Relaxed structures from a DFT study of these cases, among others:
- the reaction 1/2 Cl2(g) → Cl(surface) on initially bare W(110), after adsorbing 1.2 Cl per nm²
- the reaction Cl(g) → Cl(surface) on initially bare W(110), after adsorbing 1.2 Cl per nm²
- the reaction HCl(g) → Cl(surface) + 1/2 H2(g) on initially bare W(110), after adsorbing 1.2 Cl per nm²
- the removal of one surface atom as W(g) on initially bare W(110), after adsorbing 1.2 Cl per nm²
- the removal of one surface atom as W(g) on bare W(110)
- the reaction HCl(g) → Cl(surface) + 1/2 H2(g) on initially bare W(110), after adsorbing 3.5 Cl per nm²
- the reaction 1/2 Cl2(g) → Cl(surface) on initially bare W(110), after adsorbing 3.5 Cl per nm²
- the reaction Cl(g) → Cl(surface) on initially bare W(110), after adsorbing 3.5 Cl per nm²

They can include metastable forms and reference structures, such as a clean host or a free molecule. Learned potentials proposed many of the starting structures, and made any amorphous part.

The starting surface (W60), relaxed in r2SCAN+rVV10 with the first 24 atoms held:
60
Lattice="10.4849 0 0 -3.8127 8.0879 0 0 0 28" pbc="T T F"
W 1.43 0.674 2
W 6.672 0.674 2
W -0.953 2.022 2
W 4.289 2.022 2
W 1.906 3.37 2
W 7.149 3.37 2
W -0.477 4.718 2
W 4.766 4.718 2
W -2.86 6.066 2
W 2.383 6.066 2
W 0 7.414 2
W 5.242 7.414 2
W 0 0 4.235
W 5.242 0 4.235
W 2.86 1.348 4.235
W 8.102 1.348 4.235
W 0.477 2.696 4.235
W 5.719 2.696 4.235
W -1.906 4.044 4.235
W 3.336 4.044 4.235
W 0.953 5.392 4.235
W 6.196 5.392 4.235
W -1.43 6.74 4.235
W 3.813 6.74 4.235
W 1.429 0.675 6.473
W 6.671 0.675 6.473
W -0.953 2.023 6.472
W 4.289 2.023 6.473
W 1.906 3.371 6.473
W 7.148 3.371 6.473
W -0.477 4.719 6.473
W 4.765 4.719 6.473
W -2.86 6.067 6.473
W 2.382 6.067 6.473
W 0 7.415 6.473
W 5.242 7.415 6.472
W 0 0.001 8.713
W 5.242 0.001 8.713
W 2.859 1.348 8.713
W 8.102 1.348 8.712
W 0.476 2.697 8.713
W 5.719 2.697 8.712
W -1.907 4.044 8.713
W 3.336 4.044 8.713
W 0.953 5.393 8.713
W 6.195 5.393 8.713
W -1.43 6.74 8.713
W 3.812 6.74 8.713
W 1.429 0.674 10.874
W 6.671 0.675 10.873
W -0.954 2.023 10.872
W 4.289 2.023 10.873
W 1.906 3.37 10.873
W 7.149 3.37 10.873
W -0.477 4.719 10.873
W 4.765 4.719 10.873
W -2.859 6.067 10.873
W 2.383 6.066 10.873
W -0.001 7.415 10.873
W 5.242 7.415 10.872

A coverage's candidates (ClW60), relaxed in r2SCAN+rVV10 with the first 24 atoms held:
61
Lattice="10.4849 0 0 -3.8127 8.0879 0 0 0 28" pbc="T T F"
W 1.43 0.674 2
W 6.672 0.674 2
W -0.953 2.022 2
W 4.289 2.022 2
W 1.906 3.37 2
W 7.149 3.37 2
W -0.477 4.718 2
W 4.766 4.718 2
W -2.86 6.066 2
W 2.383 6.066 2
W 0 7.414 2
W 5.242 7.414 2
W 0 0 4.235
W 5.242 0 4.235
W 2.86 1.348 4.235
W 8.102 1.348 4.235
W 0.477 2.696 4.235
W 5.719 2.696 4.235
W -1.906 4.044 4.235
W 3.336 4.044 4.235
W 0.953 5.392 4.235
W 6.196 5.392 4.235
W -1.43 6.74 4.235
W 3.813 6.74 4.235
W 1.429 0.675 6.471
W 6.674 0.67 6.478
W -0.954 2.022 6.47
W 4.291 2.022 6.476
W 1.908 3.37 6.469
W 7.148 3.369 6.476
W -0.477 4.719 6.471
W 4.766 4.719 6.474
W -2.86 6.065 6.469
W 2.385 6.066 6.479
W 0 7.415 6.47
W 5.241 7.413 6.479
W 2.862 1.349 8.707
W 8.105 1.34 8.725
W 0.476 2.694 8.709
W 5.721 2.693 8.71
W 3.332 4.047 8.718
W 8.576 4.043 8.707
W 0.947 5.38 8.702
W 6.197 5.397 8.718
W -1.427 6.739 8.709
W 3.813 6.74 8.731
W -3.799 8.085 8.702
W 1.434 8.081 8.725
W 1.42 0.673 10.864
W 6.648 0.726 10.905
W -0.94 2.029 10.86
W 4.286 2.002 10.876
W 1.911 3.38 10.874
W 7.168 3.359 10.876
W -0.469 4.724 10.864
W 4.795 4.658 10.87
W 2.381 6.032 10.911
W 7.615 6.068 10.874
W -0.014 7.41 10.86
W 5.27 7.394 10.912
Cl 3.519 7.363 12.801

A coverage's candidates (Cl3W60), relaxed in r2SCAN+rVV10 with the first 24 atoms held:
63
Lattice="10.4849 0 0 -3.8127 8.0879 0 0 0 28" pbc="T T F"
W 1.43 0.674 2
W 6.672 0.674 2
W -0.953 2.022 2
W 4.289 2.022 2
W 1.906 3.37 2
W 7.149 3.37 2
W -0.477 4.718 2
W 4.766 4.718 2
W -2.86 6.066 2
W 2.383 6.066 2
W 0 7.414 2
W 5.242 7.414 2
W 0 0 4.235
W 5.242 0 4.235
W 2.86 1.348 4.235
W 8.102 1.348 4.235
W 0.477 2.696 4.235
W 5.719 2.696 4.235
W -1.906 4.044 4.235
W 3.336 4.044 4.235
W 0.953 5.392 4.235
W 6.196 5.392 4.235
W -1.43 6.74 4.235
W 3.813 6.74 4.235
W 1.432 0.669 6.473
W 6.67 0.677 6.478
W -0.952 2.022 6.472
W 4.289 2.024 6.475
W 1.908 3.37 6.477
W 7.149 3.368 6.47
W -0.477 4.719 6.471
W 4.766 4.718 6.477
W -2.86 6.067 6.474
W 2.385 6.063 6.475
W 0.001 7.412 6.479
W 5.24 7.415 6.471
W 5.257 0 8.708
W 2.845 1.343 8.717
W 8.098 1.355 8.711
W 0.472 2.681 8.697
W 5.72 2.699 8.724
W 3.332 4.039 8.722
W -1.905 4.056 8.703
W 0.961 5.389 8.72
W 6.206 5.378 8.696
W -1.427 6.744 8.719
W 3.812 6.735 8.715
W 6.676 8.077 8.715
W -0.937 2.01 10.85
W -0.47 4.649 10.84
W 5.244 7.436 10.849
W 6.706 0.616 10.9
W 1.422 0.739 10.906
W 4.316 1.998 10.869
W 1.946 3.323 10.917
W 7.132 3.422 10.914
W 4.761 4.76 10.887
W 7.62 6.021 10.908
W 2.325 6.126 10.912
W 0.003 7.361 10.895
Cl 6.037 2.047 12.812
Cl 3.012 4.7 12.816
Cl -1.729 7.377 12.805

A coverage's candidates (Cl4W60), relaxed in r2SCAN+rVV10 with the first 24 atoms held:
64
Lattice="10.4849 0 0 -3.8127 8.0879 0 0 0 28" pbc="T T F"
W 1.43 0.674 2
W 6.672 0.674 2
W -0.953 2.022 2
W 4.289 2.022 2
W 1.906 3.37 2
W 7.149 3.37 2
W -0.477 4.718 2
W 4.766 4.718 2
W -2.86 6.066 2
W 2.383 6.066 2
W 0 7.414 2
W 5.242 7.414 2
W 0 0 4.235
W 5.242 0 4.235
W 2.86 1.348 4.235
W 8.102 1.348 4.235
W 0.477 2.696 4.235
W 5.719 2.696 4.235
W -1.906 4.044 4.235
W 3.336 4.044 4.235
W 0.953 5.392 4.235
W 6.196 5.392 4.235
W -1.43 6.74 4.235
W 3.813 6.74 4.235
W 1.43 0.669 6.472
W 6.671 0.677 6.476
W -0.954 2.025 6.476
W 4.291 2.023 6.473
W 1.908 3.369 6.475
W 7.15 3.367 6.476
W -0.479 4.717 6.473
W 4.767 4.718 6.476
W -2.86 6.065 6.476
W 2.386 6.063 6.472
W 0 7.412 6.474
W 5.241 7.416 6.476
W 2.845 1.341 8.704
W 8.093 1.366 8.73
W 0.471 2.684 8.703
W 5.713 2.702 8.723
W 3.332 4.039 8.716
W -1.908 4.052 8.723
W 0.967 5.399 8.703
W 6.203 5.377 8.704
W -1.424 6.74 8.716
W 3.813 6.737 8.712
W -3.811 8.085 8.712
W 1.443 8.086 8.703
W 4.319 2.003 10.85
W -0.48 4.683 10.85
W 6.693 0.609 10.889
W 1.429 0.754 10.905
W -0.917 1.965 10.889
W 1.968 3.327 10.887
W 4.774 4.764 10.896
W 2.322 6.117 10.904
W 7.584 6.088 10.896
W -0.006 7.339 10.887
W 5.228 7.444 10.854
W 7.112 3.447 10.993
Cl 5.953 1.986 12.816
Cl -1.507 3.413 12.816
Cl 3.006 4.695 12.814
Cl -1.722 7.408 12.814

A gas (Cl4W, net moment 2 μB), relaxed in r2SCAN+rVV10:
5
Cl4W
W -0.001 0 0
Cl 2.219 0.28 0.023
Cl -1.005 1.999 -0.05
Cl -0.63 -1.105 1.841
Cl -0.583 -1.173 -1.814

A coverage's candidates (Cl6W60), relaxed in r2SCAN+rVV10 with the first 24 atoms held:
66
Lattice="10.4849 0 0 -3.8127 8.0879 0 0 0 28" pbc="T T F"
W 1.43 0.674 2
W 6.672 0.674 2
W -0.953 2.022 2
W 4.289 2.022 2
W 1.906 3.37 2
W 7.149 3.37 2
W -0.477 4.718 2
W 4.766 4.718 2
W -2.86 6.066 2
W 2.383 6.066 2
W 0 7.414 2
W 5.242 7.414 2
W 0 0 4.235
W 5.242 0 4.235
W 2.86 1.348 4.235
W 8.102 1.348 4.235
W 0.477 2.696 4.235
W 5.719 2.696 4.235
W -1.906 4.044 4.235
W 3.336 4.044 4.235
W 0.953 5.392 4.235
W 6.196 5.392 4.235
W -1.43 6.74 4.235
W 3.813 6.74 4.235
W 1.432 0.672 6.468
W 6.67 0.675 6.481
W -0.953 2.025 6.481
W 4.289 2.018 6.467
W 1.909 3.364 6.488
W 7.148 3.371 6.461
W -0.474 4.716 6.468
W 4.763 4.719 6.481
W -2.859 6.069 6.481
W 2.382 6.062 6.467
W 0.003 7.408 6.488
W 5.242 7.415 6.461
W 2.863 1.34 8.73
W 8.108 1.334 8.686
W 0.479 2.691 8.718
W 5.718 2.692 8.713
W -1.903 4.042 8.713
W 3.338 4.039 8.717
W 0.957 5.383 8.73
W 6.202 5.378 8.686
W -1.427 6.735 8.718
W 3.812 6.736 8.713
W -3.809 8.086 8.713
W 1.432 8.083 8.717
W 1.429 0.69 10.845
W 4.276 2.035 10.844
W 7.162 3.343 10.822
W -0.478 4.734 10.845
W 2.37 6.078 10.844
W 5.256 7.387 10.822
W 6.697 0.684 10.937
W 9.506 2.01 10.937
W 4.79 4.728 10.937
W 7.6 6.054 10.937
W 1.949 3.28 10.965
W 0.042 7.324 10.965
Cl 8.51 0.482 12.897
Cl 4.96 0.803 12.853
Cl 0.042 3.422 12.853
Cl 6.604 4.526 12.897
Cl 3.054 4.847 12.853
Cl -1.864 7.466 12.853

A coverage's candidates (Cl9W60), relaxed in r2SCAN+rVV10 with the first 24 atoms held:
69
Lattice="10.4849 0 0 -3.8127 8.0879 0 0 0 28" pbc="T T F"
W 1.43 0.674 2
W 6.672 0.674 2
W -0.953 2.022 2
W 4.289 2.022 2
W 1.906 3.37 2
W 7.149 3.37 2
W -0.477 4.718 2
W 4.766 4.718 2
W -2.86 6.066 2
W 2.383 6.066 2
W 0 7.414 2
W 5.242 7.414 2
W 0 0 4.235
W 5.242 0 4.235
W 2.86 1.348 4.235
W 8.102 1.348 4.235
W 0.477 2.696 4.235
W 5.719 2.696 4.235
W -1.906 4.044 4.235
W 3.336 4.044 4.235
W 0.953 5.392 4.235
W 6.196 5.392 4.235
W -1.43 6.74 4.235
W 3.813 6.74 4.235
W 1.43 0.674 6.459
W 6.672 0.674 6.482
W -0.953 2.022 6.483
W 4.289 2.022 6.472
W 1.906 3.37 6.482
W 7.149 3.37 6.459
W -0.476 4.718 6.472
W 4.766 4.718 6.483
W -2.859 6.066 6.482
W 2.383 6.066 6.459
W 0 7.414 6.483
W 5.243 7.414 6.472
W 2.864 1.351 8.72
W 8.1 1.352 8.697
W 0.478 2.693 8.697
W 5.715 2.694 8.72
W -1.902 4.046 8.72
W 3.335 4.048 8.697
W 0.949 5.39 8.72
W 6.197 5.389 8.697
W -1.431 6.744 8.697
W 3.817 6.742 8.72
W 1.432 8.085 8.697
W 6.668 8.086 8.72
W 1.429 0.674 10.939
W 6.673 0.675 10.91
W -0.953 2.022 10.907
W 4.289 2.023 10.869
W 1.907 3.371 10.91
W 7.149 3.37 10.939
W -0.477 4.719 10.869
W 4.766 4.718 10.907
W -2.859 6.067 10.91
W 2.383 6.066 10.939
W 0.001 7.414 10.907
W 5.242 7.415 10.869
Cl 4.939 0.644 12.76
Cl 8.406 0.705 12.761
Cl 0.173 3.34 12.76
Cl 3.64 3.401 12.761
Cl 5.892 6.036 12.76
Cl -1.125 6.097 12.761
Cl 1.43 0.675 13.318
Cl 7.149 3.371 13.317
Cl 2.384 6.066 13.317

A coverage's candidates (Cl12W60, net moment 1.3 μB), relaxed in r2SCAN+rVV10 with the first 24 atoms held:
72
Lattice="10.4849 0 0 -3.8127 8.0879 0 0 0 28" pbc="T T F"
W 1.43 0.674 2
W 6.672 0.674 2
W -0.953 2.022 2
W 4.289 2.022 2
W 1.906 3.37 2
W 7.149 3.37 2
W -0.477 4.718 2
W 4.766 4.718 2
W -2.86 6.066 2
W 2.383 6.066 2
W 0 7.414 2
W 5.242 7.414 2
W 0 0 4.235
W 5.242 0 4.235
W 2.86 1.348 4.235
W 8.102 1.348 4.235
W 0.477 2.696 4.235
W 5.719 2.696 4.235
W -1.906 4.044 4.235
W 3.336 4.044 4.235
W 0.953 5.392 4.235
W 6.196 5.392 4.235
W -1.43 6.74 4.235
W 3.813 6.74 4.235
W 1.431 0.674 6.46
W 6.678 0.67 6.478
W 4.298 2.028 6.474
W 9.527 2.009 6.473
W 1.905 3.371 6.468
W 7.148 3.372 6.484
W -0.484 4.706 6.485
W 4.763 4.73 6.477
W 2.381 6.067 6.458
W 7.614 6.072 6.482
W 0 7.41 6.46
W 5.243 7.414 6.491
W 2.84 1.314 8.65
W 10.475 0.005 8.735
W 8.079 1.38 8.741
W 0.485 2.685 8.715
W 5.709 2.701 8.721
W -1.881 4.036 8.704
W 3.354 4.051 8.693
W 0.968 5.415 8.683
W -1.433 6.735 8.695
W 3.831 6.743 8.736
W 1.417 8.086 8.676
W 6.207 5.358 8.753
W 4.223 1.999 10.803
W 1.915 3.275 10.793
W 7.616 5.964 10.835
W 2.391 6.128 10.838
W 1.454 0.598 10.902
W 6.658 0.674 10.868
W -0.411 4.805 10.89
W 0.026 7.411 10.947
W 5.269 7.459 10.881
W 9.517 2.027 10.976
W 4.62 4.683 11.08
Cl 8.16 3.891 12.151
Cl 5.431 2.754 12.684
Cl 6.045 6.02 12.723
Cl 8.237 0.759 12.811
Cl 0.511 3.482 12.793
Cl 3.111 5.328 13.042
Cl 1.117 0.465 13.369
Cl 0.493 7.6 13.376
Cl -1.733 5.794 14.837
Cl 3.232 2.119 15.109
W -1.123 7.983 15.22
Cl 1.021 0.201 16.737
Cl 0.472 7.484 16.748

A coverage's candidates (Cl12W60, net moment 1.3 μB), relaxed in r2SCAN+rVV10 with the first 24 atoms held:
72
Lattice="10.4849 0 0 -3.8127 8.0879 0 0 0 28" pbc="T T F"
W 1.43 0.674 2
W 6.672 0.674 2
W -0.953 2.022 2
W 4.289 2.022 2
W 1.906 3.37 2
W 7.149 3.37 2
W -0.477 4.718 2
W 4.766 4.718 2
W -2.86 6.066 2
W 2.383 6.066 2
W 0 7.414 2
W 5.242 7.414 2
W 0 0 4.235
W 5.242 0 4.235
W 2.86 1.348 4.235
W 8.102 1.348 4.235
W 0.477 2.696 4.235
W 5.719 2.696 4.235
W -1.906 4.044 4.235
W 3.336 4.044 4.235
W 0.953 5.392 4.235
W 6.196 5.392 4.235
W -1.43 6.74 4.235
W 3.813 6.74 4.235
W 1.43 0.678 6.46
W 6.671 0.674 6.491
W -0.951 2.021 6.458
W 4.3 2.016 6.482
W 1.914 3.382 6.485
W 7.151 3.358 6.478
W -0.475 4.717 6.468
W 4.767 4.716 6.484
W 2.387 6.079 6.473
W 7.617 6.059 6.475
W -0.001 7.414 6.461
W 5.237 7.418 6.478
W 0.013 0.003 8.677
W 8.083 1.346 8.734
W 2.863 1.353 8.695
W 0.463 2.674 8.683
W 8.56 4.037 8.694
W 3.311 4.052 8.703
W 0.945 5.403 8.714
W 6.205 5.387 8.724
W 3.835 6.708 8.738
W -1.411 6.774 8.651
W 1.439 8.083 8.735
W 5.708 2.73 8.754
W 9.525 1.961 10.837
W 4.3 2.124 10.835
W -0.484 4.813 10.793
W -2.797 6.087 10.808
W 6.644 0.629 10.88
W 1.403 0.676 10.947
W 1.842 3.282 10.89
W 5.256 7.418 10.862
W -0.024 7.488 10.902
W 2.398 6.062 10.974
W 7.297 3.404 11.084
Cl 3.76 4.203 12.145
Cl 5.868 2.064 12.724
Cl 6.507 5.311 12.698
Cl 0.919 4.602 12.795
Cl 3.685 7.329 12.809
Cl 8.807 2.747 13.044
Cl 0.938 0.482 13.377
Cl 0.313 7.619 13.371
Cl 3.172 2.297 14.827
Cl -1.799 5.975 15.129
W 2.558 0.111 15.222
Cl 0.965 0.632 16.744
Cl 0.409 7.896 16.744
